Relaxed structures: Pm-3m ScRh3(110) on I4/mmm Pt2Si(112)

1 cell of ScRh3(110) on 1 of Pt2Si(112), with [001] along [11-1]; the film is strained by +4.8% and +1.2% in the plane and −2.0% along its normal. The learned potential PET-MAD placed the film on the substrate, for up to three pairs of terminations. DFT then relaxed up to 6 Å on each side of the interface, with the rest of the substrate held and the rest of the film rigid, and the same atoms of each slab alone.

The slab of I4/mmm Pt2Si(112) alone (12 Pt and 6 Si atoms), relaxed in r2SCAN+rVV10:
18
Lattice="4.0764 0 0 0 5.569 0 0 0 24" pbc="T T F"
Si 2.414 2.789 6.932
Pt 0.376 1.43 7.045
Pt 0.377 4.143 7.049
Si 0.363 0.004 8.936
Pt 2.404 1.387 9.003
Pt 2.404 4.186 9.006
Pt 0.334 1.393 10.997
Si 2.37 2.785 10.99
Pt 0.334 4.177 10.996
Si 0.331 0.001 13.015
Pt 2.369 1.391 12.996
Pt 2.369 4.179 12.996
Pt 0.328 1.403 14.986
Si 2.367 2.785 15.026
Pt 0.328 4.168 14.987
Pt 2.365 1.337 16.921
Pt 2.365 4.233 16.921
Si 0.327 0.001 17.061

The strained slab of Pm-3m ScRh3(110) alone (15 Rh and 5 Sc atoms), relaxed in r2SCAN+rVV10:
20
Lattice="4.0764 0 0 0 5.569 0 0 0 25.6" pbc="T T F"
Rh 0.319 1.405 6.902
Rh 0.319 4.145 6.902
Rh 2.357 2.776 8.043
Sc 2.357 5.561 8.076
Rh 0.319 1.357 9.45
Rh 0.319 4.193 9.45
Sc 2.357 2.776 10.752
Rh 2.357 5.559 10.797
Rh 0.319 1.38 12.118
Rh 0.319 4.166 12.118
Rh 2.357 2.773 13.466
Sc 2.357 5.557 13.466
Rh 0.318 1.376 14.822
Rh 0.319 4.164 14.821
Sc 2.355 2.774 16.105
Rh 2.359 5.556 16.17
Rh 0.321 1.392 17.512
Rh 0.321 4.146 17.513
Rh 2.362 2.769 18.659
Sc 2.363 5.559 18.712

The interface (12 Pt, 15 Rh, 5 Sc and 6 Si atoms), relaxed in r2SCAN+rVV10:
38
Lattice="4.0764 0 0 0 5.569 0 0 0 38.4" pbc="T T F"
Si 2.414 2.789 7.277
Pt 0.376 1.43 7.39
Pt 0.377 4.143 7.394
Si 0.363 0.004 9.281
Pt 2.404 1.387 9.348
Pt 2.404 4.186 9.351
Pt 0.334 1.393 11.342
Si 2.37 2.785 11.335
Pt 0.334 4.177 11.341
Si 0.298 0 13.322
Pt 2.336 1.398 13.354
Pt 2.336 4.172 13.354
Pt 0.264 1.418 15.298
Pt 0.264 4.149 15.298
Si 2.303 2.784 15.512
Si 0.171 5.568 17.14
Pt 2.21 1.383 17.508
Pt 2.21 4.182 17.509
Sc 0.15 2.779 19.107
Rh 0.123 5.562 19.317
Rh 2.161 1.399 20.467
Rh 2.161 4.159 20.468
Rh 0.118 2.781 21.782
Sc 0.115 5.566 21.922
Rh 2.148 1.391 23.162
Rh 2.148 4.169 23.162
Sc 0.106 2.778 24.514
Rh 0.106 5.563 24.514
Rh 2.144 1.385 25.862
Rh 2.144 4.172 25.862
Sc 0.107 -0.001 27.224
Rh 0.107 2.781 27.205
Rh 2.143 1.415 28.543
Rh 2.145 4.147 28.544
Sc 0.108 2.784 29.928
Rh 0.107 5.566 29.962
Rh 2.146 1.337 31.093
Rh 2.143 4.218 31.094

The strained slab of Pm-3m ScRh3(110) alone (15 Rh and 5 Sc atoms), relaxed in r2SCAN+rVV10:
20
Lattice="4.0764 0 0 0 5.569 0 0 0 25.6" pbc="T T F"
Sc 4.038 2.778 6.909
Rh 4.036 5.562 6.932
Rh 1.998 1.37 8.078
Rh 1.998 4.187 8.079
Rh 4.036 2.78 9.448
Sc 4.036 5.566 9.486
Rh 1.997 1.397 10.791
Rh 1.997 4.162 10.791
Sc 4.035 2.779 12.134
Rh 4.035 5.564 12.133
Rh 1.997 1.386 13.482
Rh 1.997 4.172 13.482
Sc 4.036 0 14.844
Rh 4.036 2.782 14.825
Rh 1.996 1.415 16.163
Rh 1.998 4.148 16.164
Sc 4.037 2.785 17.548
Rh 4.036 5.566 17.582
Rh 1.999 1.338 18.712
Rh 1.996 4.219 18.714
